Relaxed crystal structures

Ni2Al5 (C2/c), relaxed in r2SCAN:
{"group": "C2/c", "cell": {"a": 12.717, "b": 4.695, "c": 6.797, "beta": 102.52}, "sites": [["Ni", "8f", 0.1064, 0.1799, 0.0781], ["Al", "4e", 0, 0.8568, 0.25], ["Al", "8f", 0.0883, 0.3426, 0.4306], ["Al", "8f", 0.2184, 0.1141, 0.8223]]}

Fe5Al6Si2 (I-43m), relaxed in r2SCAN:
{"group": "I-43m", "cell": {"a": 8.715}, "sites": [["Si", "8c", 0.1006, 0.1006, 0.1006], ["Fe", "8c", 0.8399, 0.8399, 0.8399], ["Fe", "12e", 0.3552, 0, 0], ["Al", "24g", 0.3049, 0.3049, 0.051]]}

ZrFe4Al8 (I4/mmm), relaxed in r2SCAN:
{"group": "I4/mmm", "cell": {"a": 8.604, "c": 4.952}, "sites": [["Zr", "2a", 0, 0, 0], ["Fe", "8f", 0.25, 0.25, 0.25], ["Al", "8i", 0.3381, 0, 0], ["Al", "8j", 0.2838, 0.5, 0]]}

ZrFe2Co2Al8 (P4/nmm), relaxed in r2SCAN:
{"group": "P4/nmm", "origin": 2, "cell": {"a": 8.571, "c": 4.923}, "sites": [["Zr", "2c", 0.25, 0.25, 0.2441], ["Fe", "4d", 0, 0, 0], ["Co", "4e", 0, 0, 0.5], ["Al", "8i", 0.25, 0.592, 0.252], ["Al", "8i", 0.25, 0.4666, 0.7477]]}

TiFeAl (Imma), relaxed in r2SCAN:
{"group": "Imma", "cell": {"a": 5.05, "b": 4.928, "c": 6.929}, "sites": [["Ti", "4e", 0, 0.25, 0.3701], ["Fe", "4a", 0, 0, 0], ["Al", "4d", 0.25, 0.25, 0.75]]}

VFeAl (Imma), relaxed in r2SCAN:
{"group": "Imma", "cell": {"a": 4.995, "b": 4.781, "c": 6.798}, "sites": [["V", "4e", 0, 0.25, 0.3739], ["Fe", "4a", 0, 0, 0], ["Al", "4d", 0.25, 0.25, 0.75]]}

FeAl2 (Fd-3m), relaxed in r2SCAN:
{"group": "Fd-3m", "origin": 2, "cell": {"a": 10.94}, "sites": [["Fe", "32e", 0.217, 0.217, 0.217], ["Al", "16c", 0, 0, 0], ["Al", "48f", 0.4248, 0.125, 0.125]]}

TiFeAl (I4mm), relaxed in r2SCAN:
{"group": "I4mm", "cell": {"a": 3.078, "c": 8.884}, "sites": [["Fe", "2a", 0, 0, 0], ["Ti", "2a", 0, 0, 0.3508], ["Al", "2a", 0, 0, 0.657]]}

TiFeAl (Cmcm), relaxed in PBEsol:
{"group": "Cmcm", "cell": {"a": 4.887, "b": 8.387, "c": 7.968}, "sites": [["Ti", "8f", 0, 0.339, 0.0675], ["Fe", "8g", 0.2561, 0.0757, 0.25], ["Al", "4a", 0, 0, 0], ["Al", "4c", 0, 0.8176, 0.25]]}

TiFeAl (P-3m1), relaxed in r2SCAN:
{"group": "P-3m1", "cell": {"a": 4.243, "c": 5.247}, "sites": [["Ti", "2d", "1/3", "2/3", 0.201], ["Fe", "2d", "1/3", "2/3", 0.6931], ["Al", "1a", 0, 0, 0], ["Al", "1b", 0, 0, 0.5]]}
